Relaxed structures from a DFT study of bis(1-dimethylamino-2-propoxo)copper adsorbed on α-cristobalite SiO2(101) with 4.9 single silanols per nm²

They can include metastable forms and reference structures, such as a clean host or a free molecule. Learned potentials proposed many of the starting structures, and made any amorphous part.

A slab (C10CuH40N2O66Si32, net moment 1 μB), relaxed in r2SCAN+rVV10 with the first 40 atoms held:
151
Lattice="12.8567 0 0 -2.0524 12.6918 0 0 0 32" pbc="T T F"
H 7.08 2.814 5
H 3.353 5.987 5
H -0.375 9.16 5
H 8.755 12.333 5
H 1.73 0.184 5.474
H 10.859 3.357 5.474
H 7.132 6.53 5.474
H 3.405 9.703 5.474
O 5.86 1.102 6.332
O 2.133 4.275 6.332
O 11.262 7.448 6.332
O 7.535 10.621 6.332
Si 6.589 2.542 6.355
Si 2.862 5.715 6.355
Si -0.866 8.888 6.355
Si 8.264 12.061 6.355
Si 2.254 0.294 6.843
O 9.267 0.518 6.773
Si 11.383 3.467 6.843
O 5.539 3.691 6.773
Si 7.656 6.64 6.843
O 1.812 6.864 6.773
Si 3.929 9.813 6.843
O 10.941 10.037 6.773
O 0 2.816 6.898
O 9.129 5.989 6.898
O 5.402 9.162 6.898
O 1.675 12.335 6.898
Si 5.232 0.017 7.345
O 2.383 1.84 7.29
Si 1.505 3.19 7.345
O 11.512 5.013 7.29
Si 10.634 6.363 7.345
O 7.785 8.186 7.29
Si 6.907 9.536 7.345
O 4.058 11.358 7.29
O 7.806 2.577 7.414
O 4.078 5.75 7.414
O 0.351 8.923 7.414
O 9.48 12.096 7.414
Si 9.109 1.719 7.849
Si 10.776 11.238 7.848
O 10.406 2.679 7.864
Si 5.377 4.894 7.855
O 6.682 5.845 7.864
Si 1.648 8.065 7.852
O 2.953 9.018 7.864
O -0.774 12.189 7.864
O 1.534 3.851 8.81
O 10.627 6.988 8.836
O 6.983 10.164 8.818
O 5.239 0.623 8.851
O 8.948 1.129 9.345
O 1.433 7.493 9.347
O 10.545 10.668 9.338
O 5.184 4.35 9.367
O 0.115 2.148 10.21
Si 0.87 3.582 10.247
O 5.481 8.528 10.239
Si 6.292 9.93 10.245
Si 4.63 0.395 10.331
O 9.197 5.361 10.326
Si 9.991 6.775 10.302
O 1.772 11.686 10.357
O 5.273 11.158 10.49
O -0.174 4.764 10.591
O 3.646 1.617 10.711
O 8.991 7.99 10.659
Si 9.435 1.344 10.873
Si 5.656 4.559 10.903
Si 1.936 7.675 10.875
Si 11.085 10.858 10.85
O 3.417 7.058 11.047
O -0.319 10.179 10.989
O 10.913 0.759 11.146
O 7.116 3.908 11.137
O -1.611 12.422 11.233
O 9.5 2.909 11.254
O 5.789 6.117 11.316
O 2.051 9.229 11.3
O 5.811 0.365 11.448
Si 12.472 1.111 11.358
O 2.033 3.614 11.361
Si 8.661 4.281 11.41
O 11.179 6.775 11.4
Si 4.94 7.49 11.366
O 7.43 9.955 11.39
Si 1.187 10.596 11.406
Si -0.373 5.887 11.745
Si 5.102 12.184 11.727
O 8.398 0.537 11.821
Si 3.344 2.776 11.809
O 0.914 6.863 11.833
Si 8.772 9.135 11.794
O 10.041 10.132 11.846
O 4.606 3.794 11.865
O -0.132 1.798 12.819
O 5.157 8.15 12.839
O 8.808 4.856 12.923
H 5.034 9.108 12.929
O 1.205 11.121 12.925
H 0.798 1.827 13.101
O 4.976 11.284 13.057
O 2.93 2.179 13.245
H -0.413 4.234 13.244
H 9.69 5.134 13.2
O -0.693 5.153 13.165
H 6.274 2.298 13.258
O 8.601 8.508 13.277
H 1.62 11.908 13.333
H 7.758 8.076 13.449
H 3.439 1.503 13.79
H 8.281 1.45 13.938
H 5.381 11.537 13.965
H 7.814 12.311 14.056
C 6.172 2.725 14.254
H 6.73 3.668 14.289
H 3.066 9.697 14.409
H 5.12 2.913 14.453
H -0.563 12.307 14.479
O 4.055 0.374 14.709
C 8.142 1.536 15.016
H 1.115 10.56 15.123
C 7.873 12.475 15.135
N 6.697 1.775 15.246
Cu 3.781 12.618 15.227
H 10.695 0.536 15.322
H 1.514 1.178 15.321
C 1.738 0.116 15.418
H 8.727 2.396 15.366
O 5.541 11.937 15.418
H 4.464 9.637 15.508
C 3.378 9.695 15.452
H 8.177 11.54 15.606
C 8.574 0.228 15.671
C 1.153 12.602 15.751
H 2.938 8.828 15.959
C 1.466 11.126 15.985
N 2.935 10.945 16.09
H -0.948 12.395 16.206
C 6.453 2.289 16.602
H 3.435 0.471 16.675
H 6.934 3.267 16.734
H 8.658 0.374 16.762
H 5.379 2.4 16.755
H 0.971 10.741 16.884
H 6.854 1.596 17.342
C 3.382 10.984 17.489
H 4.47 10.968 17.512
H 2.986 10.122 18.043
H 3.023 11.898 17.965

A slab (C10CuH40N2O66Si32, net moment 1 μB), relaxed in r2SCAN+rVV10 with the first 40 atoms held:
151
Lattice="12.8567 0 0 -2.0524 12.6918 0 0 0 32" pbc="T T F"
H 7.08 2.814 5
H 3.353 5.987 5
H -0.375 9.16 5
H 8.755 12.333 5
H 1.73 0.184 5.474
H 10.859 3.357 5.474
H 7.132 6.53 5.474
H 3.405 9.703 5.474
O 5.86 1.102 6.332
O 2.133 4.275 6.332
O 11.262 7.448 6.332
O 7.535 10.621 6.332
Si 6.589 2.542 6.355
Si 2.862 5.715 6.355
Si -0.866 8.888 6.355
Si 8.264 12.061 6.355
Si 2.254 0.294 6.843
O 9.267 0.518 6.773
Si 11.383 3.467 6.843
O 5.539 3.691 6.773
Si 7.656 6.64 6.843
O 1.812 6.864 6.773
Si 3.929 9.813 6.843
O 10.941 10.037 6.773
O 0 2.816 6.898
O 9.129 5.989 6.898
O 5.402 9.162 6.898
O 1.675 12.335 6.898
Si 5.232 0.017 7.345
O 2.383 1.84 7.29
Si 1.505 3.19 7.345
O 11.512 5.013 7.29
Si 10.634 6.363 7.345
O 7.785 8.186 7.29
Si 6.907 9.536 7.345
O 4.058 11.358 7.29
O 7.806 2.577 7.414
O 4.078 5.75 7.414
O 0.351 8.923 7.414
O 9.48 12.096 7.414
Si 10.781 11.235 7.85
Si 9.108 1.721 7.853
O 10.408 2.677 7.863
Si 5.376 4.891 7.851
O 6.68 5.845 7.865
Si 1.649 8.065 7.851
O 2.954 9.019 7.864
O -0.777 12.196 7.864
O 5.276 0.667 8.817
O 1.495 3.85 8.819
O 10.662 6.994 8.823
O 6.903 10.174 8.833
O 5.172 4.301 9.342
O 1.445 7.498 9.348
O 10.609 10.619 9.334
O 8.944 1.167 9.363
O 1.757 11.698 10.22
Si 4.605 0.417 10.254
O 0.054 2.228 10.281
Si 0.843 3.644 10.277
O 9.198 5.385 10.316
Si 9.998 6.789 10.271
O 5.506 8.529 10.312
Si 6.271 9.956 10.303
O 3.573 1.624 10.565
O -0.149 4.859 10.646
O 8.989 8.016 10.556
O 5.264 11.165 10.668
Si 9.408 1.4 10.898
Si 5.669 4.507 10.869
Si 1.959 7.712 10.87
Si 11.091 10.868 10.861
O 7.136 3.88 11.097
O 3.418 7.059 11.067
O -0.291 10.273 11.14
O -1.653 12.449 11.148
O 10.871 0.772 11.182
O 5.788 6.071 11.243
O 2.101 9.28 11.235
O 9.525 2.961 11.295
O 5.75 0.437 11.392
Si 12.433 1.125 11.37
O 2.043 3.644 11.363
Si 8.66 4.327 11.423
O 11.165 6.847 11.385
Si 4.948 7.449 11.387
O 7.458 9.973 11.407
Si 1.26 10.65 11.358
Si 3.336 2.746 11.705
Si 8.78 9.101 11.74
O 4.626 3.719 11.838
Si -0.37 6 11.786
O 10.04 10.117 11.837
Si 5.041 12.303 11.809
O 8.347 0.644 11.851
O 0.918 6.969 11.854
O 1.505 11.345 12.82
O -0.154 1.674 12.874
O 8.863 5.019 12.871
O 5.049 8.037 12.893
H 0.761 1.893 13.097
O 2.972 1.99 13.111
O 8.508 8.326 13.145
H 3.195 1.051 13.151
H 8.725 7.384 13.168
H 5.901 8.372 13.192
H 2.407 11.26 13.163
O -0.613 5.356 13.254
O 4.791 11.653 13.253
H 11.314 5.173 13.433
H 8.455 4.555 13.686
H 6.193 5.581 13.74
H 7.502 11.071 13.718
H 10.605 2.923 13.76
H 10.413 0.641 13.956
H 5.291 12.061 14.041
H 5.277 0.976 14.074
H 5.367 3.275 14.184
C 10.744 3.014 14.834
C 6.326 5.701 14.816
C 7.557 10.945 14.8
O 7.872 3.839 14.934
C 10.398 0.608 15.047
H 11.815 2.936 15.048
H 7.123 6.428 14.982
H 6.801 10.216 15.098
H 8.539 10.54 15.052
O 8.075 0.082 15.216
C 5.197 0.951 15.16
Cu 7.991 1.97 15.217
H 10.362 3.975 15.175
H 5.401 6.11 15.226
C 5.563 3.359 15.254
H 11.412 0.366 15.394
H 4.147 1.073 15.452
N 9.997 1.952 15.517
C 6.678 4.375 15.462
C 7.313 12.272 15.494
H 3.525 12.688 15.516
N 6.014 2.03 15.725
H 4.629 3.646 15.757
H 6.808 4.55 16.546
H 7.411 12.111 16.582
C 10.172 2.096 16.97
C 5.992 1.933 17.192
H 11.231 1.993 17.24
H 9.825 3.086 17.268
H 6.396 0.964 17.483
H 9.597 1.338 17.498
H 4.965 2.026 17.568
H 6.6 2.723 17.631

A slab (C10CuH40N2O66Si32, net moment 1 μB), relaxed in r2SCAN+rVV10 with the first 40 atoms held:
151
Lattice="12.8567 0 0 -2.0524 12.6918 0 0 0 32" pbc="T T F"
H 7.08 2.814 5
H 3.353 5.987 5
H -0.375 9.16 5
H 8.755 12.333 5
H 1.73 0.184 5.474
H 10.859 3.357 5.474
H 7.132 6.53 5.474
H 3.405 9.703 5.474
O 5.86 1.102 6.332
O 2.133 4.275 6.332
O 11.262 7.448 6.332
O 7.535 10.621 6.332
Si 6.589 2.542 6.355
Si 2.862 5.715 6.355
Si -0.866 8.888 6.355
Si 8.264 12.061 6.355
Si 2.254 0.294 6.843
O 9.267 0.518 6.773
Si 11.383 3.467 6.843
O 5.539 3.691 6.773
Si 7.656 6.64 6.843
O 1.812 6.864 6.773
Si 3.929 9.813 6.843
O 10.941 10.037 6.773
O 0 2.816 6.898
O 9.129 5.989 6.898
O 5.402 9.162 6.898
O 1.675 12.335 6.898
Si 5.232 0.017 7.345
O 2.383 1.84 7.29
Si 1.505 3.19 7.345
O 11.512 5.013 7.29
Si 10.634 6.363 7.345
O 7.785 8.186 7.29
Si 6.907 9.536 7.345
O 4.058 11.358 7.29
O 7.806 2.577 7.414
O 4.078 5.75 7.414
O 0.351 8.923 7.414
O 9.48 12.096 7.414
Si 9.108 1.718 7.848
Si 10.774 11.239 7.845
O 10.406 2.678 7.864
Si 5.376 4.893 7.858
O 6.682 5.844 7.864
Si 1.649 8.068 7.857
O 2.955 9.017 7.864
O -0.773 12.187 7.866
O 5.286 0.632 8.838
O 1.542 3.826 8.825
O 10.631 6.988 8.836
O 6.961 10.163 8.821
O 8.941 1.124 9.34
O 10.515 10.675 9.333
O 5.174 4.352 9.369
O 1.436 7.538 9.37
O 0.081 2.132 10.206
O 1.778 11.655 10.246
Si 4.638 0.37 10.29
Si 0.877 3.544 10.261
O 9.19 5.346 10.3
Si 9.989 6.758 10.298
O 5.505 8.497 10.257
Si 6.29 9.915 10.258
O 5.255 11.122 10.534
O 3.626 1.582 10.622
O -0.141 4.748 10.611
O 8.991 7.971 10.665
Si 11.063 10.854 10.841
Si 9.409 1.337 10.873
Si 5.635 4.532 10.912
Si 1.921 7.706 10.908
O -0.33 10.192 10.94
O 7.107 3.905 11.136
O 3.402 7.101 11.083
O 10.883 0.739 11.153
O -1.632 12.415 11.248
O 9.49 2.903 11.251
Si 1.17 10.63 11.347
O 5.776 0.336 11.444
Si 12.439 1.101 11.359
O 2.023 3.513 11.396
Si 8.654 4.278 11.396
O 5.739 6.083 11.359
O 11.173 6.739 11.4
Si 4.939 7.485 11.396
O 2.014 9.253 11.385
O 7.444 9.951 11.386
O 8.357 0.547 11.813
Si 3.356 2.676 11.793
Si -0.368 5.872 11.755
O 0.899 6.872 11.846
Si 8.772 9.118 11.798
O 10.05 10.106 11.848
Si 5.075 12.172 11.756
O 4.597 3.721 11.857
O -0.167 1.793 12.82
O 1.237 11.322 12.819
O 8.813 4.872 12.901
O 5.186 8.147 12.863
H 1.112 12.279 12.875
H 5.042 9.101 12.971
H 0.761 1.809 13.105
O 4.981 11.302 13.102
O 3.005 1.904 13.158
H -0.44 4.209 13.239
O -0.68 5.14 13.178
H 9.693 5.164 13.167
O 8.59 8.495 13.279
H 6.257 2.559 13.36
H 7.728 8.107 13.461
H 8.238 1.631 13.896
H 3.509 1.674 14.028
H 5.239 11.674 14.02
H 7.65 12.36 13.964
C 6.256 3.056 14.328
H 6.854 3.971 14.254
H 2.84 10.253 14.492
H 5.231 3.299 14.602
H 1.433 0.48 14.887
C 8.203 1.75 14.98
C 7.764 12.522 15.038
H 1.011 11.402 15.116
H 10.661 0.506 15.191
O 4.066 1.202 15.333
N 6.819 2.143 15.332
H 8.907 2.545 15.258
O 5.4 12.221 15.428
Cu 5.777 0.401 15.472
C 3.118 10.183 15.542
H 7.994 11.564 15.506
C 8.539 0.409 15.624
H 4.192 10.023 15.622
H 1.576 1.976 15.828
C 1.712 0.894 15.859
H 2.585 9.344 16.007
C 1.329 11.741 16.101
C 3.154 0.554 16.195
N 2.774 11.443 16.22
H 1.034 0.481 16.609
H 8.686 0.555 16.708
C 6.751 2.76 16.664
H 7.307 3.706 16.676
H 5.707 2.952 16.91
H 0.762 11.188 16.863
H 3.348 0.887 17.231
H 7.182 2.088 17.408
C 3.198 11.381 17.626
H 4.28 11.255 17.66
H 2.714 10.539 18.136
H 2.927 12.304 18.139

The free adsorbate (C10CuH24N2O2, net moment 1 μB), relaxed in r2SCAN+rVV10:
39
C10CuH24N2O2
Cu 0 0.002 0.005
O 1.728 -0.695 0.11
C 2.725 0.271 0.043
C 4.008 -0.314 -0.531
C 2.24 1.434 -0.823
N 0.866 1.804 -0.425
C 0.844 2.58 0.82
C 0.161 2.537 -1.479
H 2.963 0.667 1.052
H 3.819 -0.704 -1.534
H 4.806 0.431 -0.583
H 4.346 -1.139 0.096
H 2.189 1.086 -1.859
H 2.904 2.31 -0.779
H 1.345 3.548 0.683
H 1.351 2.028 1.609
H -0.194 2.741 1.107
H 0.166 1.946 -2.394
H -0.871 2.687 -1.166
H 0.646 3.504 -1.672
O -1.725 0.713 -0.031
C -2.703 -0.17 0.413
C -4.047 0.145 -0.227
C -2.278 -1.6 0.075
N -0.864 -1.796 0.458
C -0.247 -2.919 -0.251
C -0.706 -1.977 1.906
H -2.833 -0.098 1.512
H -4.343 1.164 0.023
H -4.83 -0.537 0.117
H -3.965 0.071 -1.314
H -2.916 -2.361 0.548
H -2.334 -1.722 -1.01
H 0.813 -2.944 -0.006
H -0.727 -3.867 0.027
H -0.352 -2.767 -1.325
H 0.358 -2.023 2.133
H -1.148 -1.134 2.434
H -1.196 -2.902 2.237
